Relaxed structures from a DFT study of an interstitial O2 molecule in amorphous Ga-Zn oxide (Ga:Zn = 2:1)

They can include metastable forms and reference structures, such as a clean host or a free molecule. Learned potentials proposed many of the starting structures, and made any amorphous part.

A periodic cell (Ga48O98Zn24, net moment 2 μB), relaxed in r2SCAN:
170
Lattice="12.7882 0 0 0 12.7882 0 0 0 12.7882" pbc="T T T"
O 12.465 1.541 0.12
O 8.512 10.521 0.087
Ga 5.648 3.435 0.182
O 8.91 6.43 0.161
Ga 2.36 7.685 0.166
O 5.985 5.31 0.308
Zn 5.14 9.091 0.529
O 7.01 2.271 0.598
O 1.004 6.459 0.585
Zn 7.108 6.976 0.6
O 11.172 11.899 0.614
O 3.723 0.716 0.768
Ga 0.047 12.714 0.935
Ga 11.924 3.132 1.119
O 4.09 7.485 1.09
Zn 2.02 4.7 1.217
O 1.582 9.046 1.246
O 10.929 9.011 1.21
Ga 4.334 11.839 1.327
O 8.004 0.024 1.384
O 5.795 10.711 1.512
Zn 9.97 0.292 1.576
Zn 12.605 8.11 1.56
Ga 7.579 11.009 1.592
Ga 9.613 5.836 1.72
O 10.483 2.097 1.912
O 4.908 3.333 1.905
O 0.795 3.432 1.907
O 10.883 4.557 1.883
Ga 7.018 1.353 2.224
Ga 3.975 1.792 2.275
O 8.259 4.695 2.349
O 7.447 7.85 2.313
Zn 9.332 8.758 2.419
Zn 6.37 4.563 2.512
O 5.399 0.592 2.701
O 0.413 12.628 2.749
Ga 9.49 3.356 2.815
O 2.621 5.686 2.771
Ga 4.033 6.84 2.847
Zn 2.515 9.548 2.834
O 3.249 11.461 2.767
O 9.958 7.032 3.077
O 8.412 10.332 3.079
O 5.524 5.986 3.413
O 0.149 7.39 3.401
O 10.243 12.435 3.44
O 7.934 2.319 3.48
O 2.738 1.94 3.6
O 3.902 8.523 3.602
Zn 0.918 3.006 3.762
Ga 1.861 12.062 3.815
Ga 6.897 7.17 3.903
Ga 1.364 6.121 4.036
Ga 11.871 0.062 4.075
O 1.335 10.303 4.145
Ga 11.314 7.38 4.251
Ga 8.923 11.54 4.366
Zn 5.527 12.42 4.375
O 12.307 1.802 4.46
O 7.478 12.707 4.544
O 10.981 9.167 4.649
O 9.867 3.653 4.677
O 0.43 4.694 4.73
O 7.738 5.998 5.085
Ga 12.647 9.943 5.106
Ga 8.185 1.508 5.151
Ga 4.582 9.026 5.216
O 2.579 6.627 5.326
O 5.188 10.786 5.256
Ga 3.113 1.648 5.42
Ga 9.341 5.272 5.435
O 6.058 7.943 5.38
O 1.968 0.147 5.46
O 12.269 11.748 5.53
O 4.863 1.094 5.607
Ga 11.035 2.451 5.566
O 10.983 6.163 5.591
O 9.816 1.107 5.926
O 9.312 11.134 6.085
Zn 3.079 4.99 6.215
O 2.583 3.134 6.298
Ga 12.395 5.1 6.408
O 0.156 8.684 6.414
Zn 10.133 9.417 6.43
Zn 6.309 6.258 6.497
O 7.395 2.395 6.613
O 3.528 8.995 6.759
O 11.776 3.391 6.914
Zn 1.906 7.565 6.909
Ga 5.548 11.149 7.015
Ga 0.775 12.668 6.981
Ga 5.897 1.371 7.11
O 4.843 5.152 7.103
Ga 10.348 12.317 7.206
O 9.04 5.001 7.264
O 1.227 5.521 7.353
O 9.261 7.983 7.397
O 11.919 0.683 7.459
O 6.624 12.506 7.552
O 6.199 9.636 7.785
O 1.101 11.038 7.818
O 3.913 11.634 7.77
Ga 8.392 3.4 7.915
O 11.042 10.582 7.908
Ga 2.746 10.177 8.033
O 1.935 0.968 8.112
Ga 12.677 9.53 8.062
Zn 2.027 2.917 8.164
O 11.616 5.816 8.189
Ga 9.919 6.416 8.245
Zn 4.893 8.256 8.247
Ga 7.703 8.649 8.165
O 6.664 7.113 8.329
O 4.786 1.722 8.522
Ga 11.728 2.265 8.525
O 1.52 8.67 8.63
O 3.495 7.005 8.717
Ga 3.534 0.36 8.775
O 9.81 2.551 8.781
O 9.352 12.497 8.791
Ga 4.32 5.362 8.854
Ga 0.411 5.279 8.996
O 7.109 3.807 9.106
O 0.312 3.424 9.282
O 11.531 8.585 9.273
Zn 7.431 11.882 9.261
O 3.077 4.085 9.358
O 8.382 9.905 9.394
Ga 10.272 9.952 9.618
Zn 7.168 5.682 9.668
O 3.752 9.625 9.655
Ga 9.211 1.181 9.881
Zn 6.049 2.394 9.914
O 9.038 6.324 9.889
Ga 2.621 8.04 10.04
O 11.92 1.33 10.18
O 7.347 0.972 10.27
O 5.359 5.525 10.387
O 0.931 6.238 10.431
O 3.691 12.489 10.482
Zn 12.597 8.09 10.713
Ga 4.548 10.876 10.814
O 6.388 10.935 10.774
O 11.054 10.855 11.028
Ga 3.244 3.484 11.08
Ga 0.173 2.426 11.216
O 2 2.177 11.26
O 9.479 8.839 11.348
O 4.922 2.775 11.44
O 1.44 8.764 11.434
Ga 7.671 9.628 11.39
Zn 11.249 12.745 11.409
Ga 9.734 7.038 11.451
O 3.526 7.385 11.52
O 9.606 0.949 11.649
O 8.447 3.851 11.587
O 9.645 3.91 11.717
Zn 2.655 0.507 11.94
O 11.5 6.919 11.853
Ga 0.052 5.691 11.991
Ga 4.602 6.001 12.028
O 12.39 3.958 12.148
O 6.517 8.364 12.134
Zn 7.795 0.933 12.231
O 3.236 4.719 12.458
Zn 1.816 10.334 12.487
O 1.251 12.082 12.533
O 3.868 10.581 12.582
Ga 10.404 10.197 12.678

A periodic cell (Ga48O98Zn24, net moment 2 μB), relaxed in HSE06:
170
Lattice="12.7882 0 0 0 12.7882 0 0 0 12.7882" pbc="T T T"
O 12.463 1.536 0.122
O 8.507 10.528 0.092
Ga 5.642 3.436 0.183
O 8.91 6.426 0.16
Ga 2.356 7.679 0.168
O 5.966 5.31 0.295
Zn 5.139 9.097 0.521
O 6.995 2.265 0.592
O 1.006 6.45 0.572
Zn 7.106 6.973 0.592
O 11.173 11.906 0.618
O 3.733 0.711 0.775
Ga 0.047 12.713 0.94
Ga 11.917 3.129 1.118
O 4.068 7.521 1.108
Zn 2.011 4.711 1.223
O 1.576 9.043 1.242
O 10.927 9.029 1.207
Ga 4.326 11.832 1.327
O 8.005 0.028 1.388
O 5.795 10.722 1.508
Zn 9.971 0.289 1.595
Zn 12.603 8.132 1.574
Ga 7.576 11.017 1.595
Ga 9.595 5.832 1.723
O 10.481 2.098 1.913
O 4.917 3.322 1.906
O 0.781 3.437 1.904
O 10.858 4.548 1.868
Ga 7.017 1.356 2.217
Ga 3.984 1.783 2.281
O 7.452 7.839 2.316
O 8.249 4.689 2.354
Zn 9.328 8.76 2.409
Zn 6.357 4.555 2.533
O 5.407 0.597 2.71
Ga 9.488 3.355 2.811
O 2.617 5.699 2.775
Ga 4.027 6.852 2.847
Zn 2.513 9.547 2.832
O 3.238 11.463 2.761
O 0.412 12.633 2.752
O 9.964 7.036 3.063
O 8.413 10.341 3.076
O 5.518 5.997 3.405
O 0.139 7.381 3.404
O 7.937 2.31 3.476
O 10.252 12.431 3.452
O 2.75 1.954 3.598
O 3.881 8.518 3.627
Zn 0.908 3.006 3.755
Ga 1.852 12.051 3.815
Ga 6.897 7.166 3.901
Ga 1.36 6.125 4.04
Ga 11.877 0.061 4.082
O 1.317 10.299 4.127
Ga 11.306 7.372 4.248
Ga 8.928 11.54 4.367
Zn 5.543 12.427 4.387
O 12.3 1.801 4.461
O 7.489 12.707 4.555
O 9.859 3.65 4.674
O 0.432 4.697 4.73
O 10.995 9.151 4.668
Ga 8.19 1.509 5.149
O 7.74 5.997 5.081
Ga 12.651 9.94 5.113
Ga 4.589 9.028 5.22
O 2.56 6.621 5.336
O 5.189 10.786 5.261
O 1.967 0.148 5.449
Ga 3.112 1.647 5.412
Ga 9.336 5.263 5.437
O 6.059 7.942 5.369
O 12.288 11.746 5.527
O 4.858 1.094 5.612
Ga 11.031 2.452 5.562
O 10.978 6.148 5.579
O 9.816 1.113 5.925
O 9.331 11.137 6.08
Zn 3.083 4.985 6.203
O 2.59 3.13 6.292
Ga 12.39 5.093 6.402
O 0.171 8.706 6.432
Zn 10.141 9.418 6.441
Zn 6.308 6.263 6.494
O 7.394 2.386 6.613
O 3.544 8.999 6.767
O 11.766 3.389 6.91
Zn 1.903 7.567 6.92
Ga 5.546 11.139 7.018
Ga 0.782 12.668 6.981
Ga 5.897 1.362 7.106
O 4.836 5.164 7.104
Ga 10.35 12.317 7.21
O 9.028 4.995 7.262
O 1.204 5.521 7.357
O 9.263 7.982 7.405
O 11.923 0.679 7.456
O 6.616 12.499 7.548
O 6.215 9.635 7.78
O 1.114 11.048 7.827
O 3.919 11.627 7.779
Ga 8.392 3.391 7.912
O 11.046 10.589 7.912
Ga 2.753 10.174 8.037
O 1.947 0.965 8.1
Ga 12.691 9.552 8.073
Zn 2.022 2.918 8.156
O 11.596 5.813 8.185
Ga 9.902 6.408 8.246
Zn 4.902 8.259 8.249
Ga 7.711 8.648 8.173
O 6.667 7.118 8.324
O 4.797 1.708 8.52
Ga 11.725 2.258 8.522
O 1.536 8.687 8.642
O 3.497 7.013 8.728
Ga 3.538 0.357 8.772
O 9.807 2.536 8.766
Ga 4.302 5.363 8.848
O 9.35 12.496 8.787
Ga 0.383 5.269 8.991
O 7.131 3.798 9.118
O 0.304 3.418 9.268
O 11.556 8.621 9.287
Zn 7.432 11.881 9.255
O 3.08 4.074 9.357
O 8.393 9.893 9.403
Ga 10.28 9.965 9.622
Zn 7.165 5.678 9.653
O 3.768 9.632 9.66
Ga 9.203 1.178 9.872
Zn 6.048 2.393 9.915
O 9.033 6.34 9.891
Ga 2.648 8.062 10.05
O 11.923 1.333 10.178
O 7.349 0.971 10.266
O 5.353 5.52 10.367
O 0.902 6.215 10.429
O 3.692 12.491 10.479
Zn 12.617 8.058 10.701
Ga 4.558 10.888 10.814
O 6.394 10.932 10.768
O 11.031 10.872 11.036
Ga 3.237 3.474 11.077
Ga 0.171 2.419 11.221
O 1.994 2.173 11.262
O 4.92 2.786 11.44
O 1.456 8.755 11.434
O 9.476 8.845 11.364
Ga 7.676 9.634 11.396
Zn 11.242 12.76 11.418
Ga 9.731 7.047 11.456
O 3.528 7.371 11.53
O 9.602 0.964 11.633
O 9.694 3.935 11.61
O 8.509 3.842 11.653
O 11.495 6.914 11.847
Zn 2.655 0.503 11.945
Ga 0.038 5.683 11.993
Ga 4.593 5.973 11.999
O 6.524 8.375 12.139
Zn 7.799 0.937 12.227
O 12.393 3.949 12.152
O 3.232 4.705 12.453
Zn 1.82 10.33 12.487
O 1.255 12.079 12.55
O 3.874 10.591 12.576
Ga 10.397 10.209 12.68

A periodic cell (Ga48O98Zn24, charge -1, net moment 1 μB), relaxed in r2SCAN:
170
Lattice="12.7882 0 0 0 12.7882 0 0 0 12.7882" pbc="T T T"
O 12.463 1.551 0.147
Ga 5.875 3.535 0.082
O 8.519 10.493 0.106
O 8.877 6.458 0.199
Ga 2.319 7.716 0.207
O 5.84 5.447 0.428
Zn 5.106 9.104 0.539
O 0.965 6.48 0.612
Zn 7.064 7.004 0.608
O 11.195 11.865 0.616
O 6.986 2.213 0.717
O 3.673 0.697 0.796
Ga 0.048 12.716 0.94
Ga 11.874 3.133 1.125
Zn 2.009 4.699 1.226
O 4.002 7.583 1.174
O 10.898 8.987 1.237
O 1.525 9.086 1.268
Ga 4.342 11.854 1.363
O 5.794 10.713 1.523
O 8.058 12.766 1.51
Zn 9.988 0.25 1.579
Zn 12.573 8.093 1.57
Ga 7.584 10.996 1.605
Ga 9.54 5.813 1.748
O 4.9 3.373 1.79
O 10.444 2.077 1.909
O 0.745 3.468 1.911
O 10.816 4.538 1.89
Ga 4.005 1.846 2.227
Ga 7.031 1.269 2.294
O 8.187 4.673 2.371
O 7.42 7.817 2.353
Zn 9.296 8.717 2.426
Zn 6.276 4.568 2.517
O 5.366 0.58 2.725
Ga 9.435 3.33 2.818
O 2.604 5.681 2.781
Zn 2.515 9.524 2.844
O 3.256 11.431 2.791
O 0.428 12.62 2.752
Ga 4.008 6.85 2.89
O 9.925 7 3.114
O 8.393 10.287 3.103
O 0.129 7.376 3.413
O 10.273 12.38 3.447
O 7.926 2.291 3.528
O 5.479 5.98 3.483
O 2.774 2.004 3.582
O 3.878 8.52 3.675
Zn 0.925 3 3.752
Ga 1.863 12.033 3.823
Ga 6.878 7.142 3.947
Ga 1.343 6.108 4.045
Ga 11.883 0.046 4.086
O 1.325 10.283 4.155
Ga 11.296 7.365 4.263
O 12.312 1.792 4.448
Ga 8.928 11.509 4.359
Zn 5.51 12.404 4.403
O 7.474 12.672 4.558
O 9.872 3.65 4.671
O 0.421 4.678 4.742
O 10.974 9.148 4.679
O 7.732 5.979 5.127
Ga 12.642 9.923 5.123
Ga 8.193 1.464 5.177
O 2.557 6.615 5.333
Ga 4.592 9.011 5.27
O 5.195 10.772 5.3
O 1.975 0.157 5.444
Ga 3.126 1.661 5.393
Ga 9.343 5.256 5.447
O 6.069 7.932 5.431
O 12.285 11.735 5.544
O 4.867 1.089 5.622
Ga 11.039 2.45 5.551
O 10.983 6.151 5.608
O 9.844 1.083 5.913
O 9.324 11.119 6.084
Zn 3.076 4.986 6.221
O 2.59 3.127 6.303
Ga 12.396 5.09 6.425
O 0.165 8.666 6.428
Zn 10.108 9.393 6.455
O 7.41 2.353 6.624
Zn 6.34 6.247 6.574
O 3.524 8.968 6.801
O 11.8 3.366 6.906
Zn 1.908 7.552 6.928
Ga 0.787 12.656 6.98
Ga 5.899 1.363 7.131
O 4.82 5.177 7.113
Ga 5.562 11.125 7.061
Ga 10.361 12.294 7.206
O 9.063 4.974 7.274
O 1.23 5.515 7.37
O 9.247 7.961 7.43
O 11.93 0.662 7.468
O 6.621 12.496 7.584
O 6.189 9.597 7.817
O 1.104 11.024 7.821
O 3.914 11.616 7.787
Ga 8.384 3.386 7.928
O 11.042 10.554 7.924
O 1.932 0.955 8.113
Ga 12.673 9.509 8.073
Ga 2.746 10.16 8.061
Zn 2.041 2.905 8.173
O 11.618 5.791 8.196
Ga 7.69 8.608 8.227
Ga 9.916 6.388 8.269
Zn 4.894 8.219 8.305
O 6.663 7.072 8.419
O 4.776 1.708 8.531
Ga 11.747 2.254 8.52
O 1.511 8.662 8.655
Ga 3.53 0.348 8.778
O 9.83 2.542 8.758
O 3.48 6.988 8.771
O 9.359 12.479 8.777
Ga 4.325 5.343 8.872
O 6.996 3.818 8.971
Ga 0.413 5.272 9.015
O 0.315 3.417 9.289
O 11.523 8.536 9.266
Zn 7.428 11.939 9.319
O 3.084 4.057 9.369
O 8.378 9.896 9.417
Ga 10.265 9.897 9.637
O 3.735 9.623 9.686
Ga 9.257 1.169 9.861
Zn 6.038 2.415 9.923
Zn 7.198 5.56 9.85
O 9.055 6.288 9.912
Ga 2.6 8.037 10.076
O 7.398 1.052 10.243
O 11.952 1.307 10.177
O 5.313 5.514 10.428
O 0.917 6.235 10.454
O 3.678 12.488 10.489
Zn 12.565 8.093 10.742
Ga 4.542 10.881 10.834
O 6.379 10.942 10.768
O 11.11 10.77 11.038
Ga 3.252 3.472 11.107
Ga 0.159 2.425 11.238
O 1.987 2.182 11.286
O 9.472 8.812 11.353
Ga 7.667 9.64 11.399
Zn 11.339 12.659 11.358
O 4.928 2.79 11.473
Ga 9.717 7.003 11.478
O 1.407 8.772 11.454
O 9.672 0.788 11.598
O 8.584 3.443 11.601
O 3.52 7.449 11.577
O 7.496 4.192 11.652
Zn 2.651 0.508 11.947
O 11.486 6.913 11.882
Ga 0.037 5.682 12.012
Ga 4.522 6 12.034
O 12.313 3.958 12.14
Zn 8.008 1.344 12.218
O 6.497 8.403 12.15
O 3.113 4.772 12.411
Zn 1.803 10.35 12.499
O 1.208 12.093 12.484
O 3.851 10.602 12.598
Ga 10.403 10.173 12.695

A periodic cell (Ga48O98Zn24, charge -1, net moment 1 μB), relaxed in HSE06:
170
Lattice="12.7882 0 0 0 12.7882 0 0 0 12.7882" pbc="T T T"
O 12.461 1.544 0.147
Ga 5.873 3.536 0.084
O 8.518 10.496 0.11
O 8.879 6.461 0.203
Ga 2.315 7.708 0.205
O 5.827 5.446 0.42
Zn 5.106 9.112 0.53
O 0.963 6.472 0.597
Zn 7.063 6.999 0.605
O 11.197 11.872 0.622
O 6.983 2.211 0.707
O 3.688 0.697 0.799
Ga 0.048 12.715 0.945
Ga 11.867 3.128 1.122
Zn 1.998 4.713 1.232
O 3.987 7.612 1.186
O 10.9 9 1.232
O 1.523 9.08 1.262
Ga 4.34 11.852 1.364
O 5.796 10.724 1.519
O 8.057 12.768 1.514
Zn 9.988 0.248 1.598
Zn 12.575 8.108 1.58
Ga 7.583 11.003 1.606
O 4.917 3.358 1.796
Ga 9.529 5.808 1.752
O 10.446 2.078 1.913
O 0.733 3.471 1.905
O 10.797 4.53 1.878
Ga 4.015 1.84 2.232
Ga 7.03 1.276 2.282
O 8.183 4.667 2.377
O 7.424 7.808 2.357
Zn 9.292 8.717 2.415
Zn 6.269 4.564 2.534
O 5.376 0.583 2.729
Ga 9.435 3.329 2.815
O 2.601 5.697 2.785
Zn 2.516 9.525 2.839
O 3.245 11.434 2.782
O 0.427 12.624 2.756
Ga 4.005 6.861 2.886
O 9.933 7.002 3.1
O 8.398 10.295 3.098
O 0.121 7.367 3.415
O 7.931 2.28 3.522
O 5.475 5.991 3.475
O 10.282 12.376 3.458
O 2.784 2.015 3.579
Zn 0.915 3.001 3.743
O 3.861 8.513 3.693
Ga 1.856 12.024 3.822
Ga 6.877 7.139 3.947
Ga 11.89 0.045 4.093
Ga 1.342 6.112 4.05
O 1.311 10.28 4.138
Ga 11.29 7.357 4.26
Ga 8.934 11.507 4.361
Zn 5.528 12.408 4.412
O 12.307 1.79 4.451
O 7.486 12.668 4.571
O 9.866 3.647 4.668
O 0.426 4.681 4.743
O 10.991 9.132 4.699
O 7.735 5.981 5.123
Ga 12.649 9.92 5.129
Ga 8.199 1.463 5.172
O 2.54 6.611 5.345
Ga 4.596 9.012 5.271
O 5.193 10.771 5.302
O 1.976 0.158 5.434
Ga 3.126 1.66 5.385
Ga 9.339 5.248 5.447
O 6.068 7.931 5.422
Ga 11.035 2.45 5.547
O 12.305 11.733 5.54
O 4.862 1.089 5.622
O 10.98 6.137 5.596
O 9.844 1.088 5.912
O 9.345 11.12 6.079
Zn 3.08 4.982 6.213
O 2.599 3.124 6.298
Ga 12.392 5.082 6.42
O 0.182 8.689 6.447
Zn 10.12 9.392 6.468
O 7.41 2.343 6.619
Zn 6.34 6.249 6.572
O 3.539 8.972 6.807
O 11.79 3.365 6.901
Zn 1.905 7.554 6.941
Ga 0.793 12.656 6.979
Ga 5.899 1.354 7.123
O 4.813 5.19 7.118
Ga 5.558 11.116 7.06
Ga 10.362 12.293 7.211
O 9.053 4.967 7.269
O 1.209 5.513 7.375
O 9.25 7.959 7.441
O 11.932 0.657 7.465
O 6.611 12.489 7.577
O 6.204 9.599 7.812
O 1.116 11.034 7.829
O 3.918 11.61 7.793
Ga 8.382 3.376 7.92
O 11.046 10.56 7.931
O 1.942 0.953 8.103
Ga 12.687 9.532 8.086
Ga 2.752 10.159 8.062
Zn 2.039 2.906 8.166
O 11.599 5.789 8.192
Ga 7.697 8.609 8.233
Ga 9.899 6.376 8.27
Zn 4.904 8.222 8.303
O 6.666 7.08 8.413
O 4.784 1.693 8.525
Ga 11.742 2.247 8.518
O 9.825 2.534 8.75
O 1.527 8.68 8.668
Ga 3.533 0.344 8.774
O 3.481 6.998 8.782
O 9.354 12.484 8.77
Ga 4.309 5.348 8.872
O 7.005 3.811 8.968
Ga 0.385 5.26 9.01
O 0.308 3.409 9.275
O 11.549 8.568 9.278
Zn 7.429 11.939 9.31
O 3.091 4.048 9.37
O 8.388 9.886 9.426
Ga 10.273 9.9 9.645
O 3.753 9.634 9.69
Zn 7.194 5.555 9.84
Ga 9.252 1.169 9.854
Zn 6.032 2.415 9.917
O 9.052 6.296 9.916
Ga 2.631 8.066 10.084
O 7.397 1.052 10.237
O 11.952 1.31 10.174
O 5.308 5.517 10.415
O 0.884 6.207 10.454
O 3.68 12.492 10.485
Zn 12.589 8.053 10.728
Ga 4.553 10.896 10.834
O 6.386 10.941 10.764
O 11.088 10.785 11.046
Ga 3.246 3.468 11.107
Ga 0.154 2.418 11.241
O 1.98 2.182 11.291
O 9.47 8.815 11.361
Ga 7.672 9.645 11.404
Zn 11.327 12.672 11.369
O 4.928 2.805 11.472
Ga 9.713 7.009 11.483
O 1.423 8.764 11.453
O 9.666 0.805 11.587
O 8.568 3.459 11.601
O 3.522 7.434 11.585
O 7.496 4.192 11.66
O 11.479 6.908 11.876
Zn 2.652 0.508 11.952
Ga 0.017 5.671 12.015
Ga 4.516 5.98 12.017
O 12.305 3.946 12.14
Zn 7.994 1.339 12.201
O 6.505 8.412 12.156
O 3.113 4.762 12.41
Zn 1.809 10.346 12.5
O 1.217 12.09 12.505
O 3.859 10.612 12.592
Ga 10.4 10.184 12.698

A periodic cell (Ga48O98Zn24, charge -2), relaxed in r2SCAN:
170
Lattice="12.7882 0 0 0 12.7882 0 0 0 12.7882" pbc="T T T"
O 12.512 1.595 0.131
Ga 5.742 3.352 0.145
Ga 10.563 10.275 0.113
O 8.938 6.434 0.157
Ga 2.343 7.658 0.164
O 6.054 5.208 0.367
O 7.097 2.152 0.47
O 8.764 9.875 0.532
O 0.957 6.453 0.602
O 11.238 11.987 0.62
O 3.696 0.705 0.777
Zn 7.152 6.828 0.788
Zn 5.097 9.022 0.835
Ga 0.131 12.785 0.933
Ga 11.935 3.166 1.122
O 4.084 7.3 1.11
Zn 2.038 4.718 1.197
Ga 4.486 11.841 1.248
O 1.704 9.018 1.299
O 11.183 9.044 1.286
O 8.113 12.714 1.508
Zn 9.996 0.345 1.603
Ga 7.582 10.924 1.583
Ga 9.667 5.878 1.721
Zn 12.752 8.089 1.653
O 5.779 10.595 1.802
O 10.528 2.136 1.941
O 5.016 3.243 1.88
O 0.809 3.463 1.895
O 10.921 4.595 1.897
Ga 7.099 1.321 2.143
Ga 4.028 1.746 2.266
Zn 9.286 8.797 2.329
O 8.295 4.748 2.372
O 7.427 7.781 2.43
Zn 6.387 4.54 2.491
O 5.475 0.555 2.634
O 3.301 11.527 2.734
O 0.473 12.704 2.748
Ga 9.507 3.392 2.816
O 2.603 5.622 2.812
Ga 4.021 6.765 2.919
Zn 2.63 9.626 2.863
O 10.015 7.117 3.023
O 8.382 10.307 3.183
O 7.97 2.322 3.433
O 10.327 12.411 3.432
O 5.508 5.892 3.475
O 0.198 7.394 3.49
O 2.791 1.976 3.591
O 3.948 8.485 3.594
Zn 0.977 3.026 3.741
Ga 1.929 12.108 3.795
Ga 6.862 7.105 3.99
Ga 11.924 0.104 4.083
Ga 1.381 6.097 4.09
O 1.329 10.363 4.093
Ga 11.318 7.449 4.257
Zn 5.615 12.376 4.307
O 12.362 1.848 4.446
Ga 8.972 11.546 4.361
O 7.542 12.736 4.569
O 9.882 3.691 4.672
O 11.01 9.221 4.682
O 0.45 4.675 4.77
Ga 8.258 1.537 5.131
Ga 12.68 9.991 5.114
O 7.739 6.02 5.199
O 5.168 10.785 5.209
O 2.633 6.609 5.338
Ga 4.551 9.016 5.269
Ga 3.179 1.687 5.406
O 5.99 7.897 5.413
O 2.03 0.183 5.459
O 4.931 1.139 5.519
Ga 11.099 2.526 5.543
Ga 9.355 5.303 5.458
O 11.006 6.183 5.562
O 12.3 11.8 5.56
O 9.912 1.159 5.882
O 9.417 11.207 6.089
O 2.682 3.156 6.333
Zn 3.155 5.03 6.313
Ga 12.425 5.149 6.433
O 0.169 8.722 6.411
Zn 10.166 9.464 6.484
O 7.471 2.419 6.619
O 3.299 9.121 6.611
Zn 6.289 6.417 6.683
Zn 1.92 7.657 6.849
O 11.804 3.439 6.924
Ga 5.937 1.402 7.035
Ga 5.563 11.126 6.965
Ga 0.903 12.706 7.018
Ga 10.566 12.345 7.134
O 4.882 5.218 7.242
O 9.104 5.002 7.278
O 12.07 0.767 7.436
O 1.291 5.534 7.381
O 9.306 7.974 7.395
O 6.659 12.518 7.367
O 6.152 9.541 7.591
O 1.143 11.06 7.849
O 3.972 11.661 7.752
O 11.146 10.623 7.922
Ga 8.438 3.431 7.953
Ga 2.785 10.203 8.025
Ga 7.745 8.748 8.111
Ga 12.695 9.535 8.084
O 2.034 1.001 8.156
Zn 2.137 2.956 8.208
O 11.679 5.876 8.161
Ga 9.951 6.419 8.266
O 4.852 1.725 8.476
Ga 11.774 2.297 8.529
O 6.805 7.186 8.509
O 1.453 8.582 8.647
O 9.652 12.716 8.726
Ga 3.627 0.35 8.802
O 9.895 2.683 8.848
O 3.738 7.264 8.838
Zn 7.819 12.034 8.807
O 8.505 10.227 8.903
Ga 0.447 5.299 9.012
Ga 4.357 5.546 8.976
Zn 5.22 8.552 9.079
O 7.186 3.794 9.193
O 0.355 3.433 9.295
O 11.472 8.6 9.291
O 3.103 4.218 9.404
Ga 10.19 9.939 9.621
O 3.514 9.819 9.744
Zn 7.232 5.666 9.752
Ga 9.304 1.294 9.923
Zn 6.102 2.343 9.894
O 9.167 6.084 9.917
O 7.436 0.905 10.033
Ga 2.603 8.153 10.075
O 11.917 1.346 10.216
O 6.05 9.851 10.375
O 5.423 5.603 10.507
O 0.859 6.234 10.487
O 3.747 12.521 10.515
Zn 12.583 8.118 10.702
O 9.009 8.727 10.901
Ga 4.624 10.908 10.967
Ga 3.292 3.56 11.109
O 10.892 10.778 11.128
Ga 0.185 2.469 11.225
O 2.023 2.258 11.292
O 4.954 2.774 11.397
Ga 9.647 7.072 11.397
Zn 11.201 12.721 11.391
O 3.484 7.384 11.533
O 1.385 8.78 11.492
Ga 7.425 9.448 11.607
O 9.54 0.906 11.685
Zn 2.678 0.55 11.926
O 11.414 7.024 11.851
Ga 12.71 5.743 12.021
Zn 7.637 0.608 12.085
O 12.282 3.991 12.134
O 5.9 12.067 12.107
Ga 4.676 6.107 12.179
O 7.163 11.294 12.308
O 6.376 8.163 12.446
O 3.302 4.755 12.509
O 1.256 12.094 12.49
Zn 1.857 10.341 12.552
O 3.856 10.485 12.693
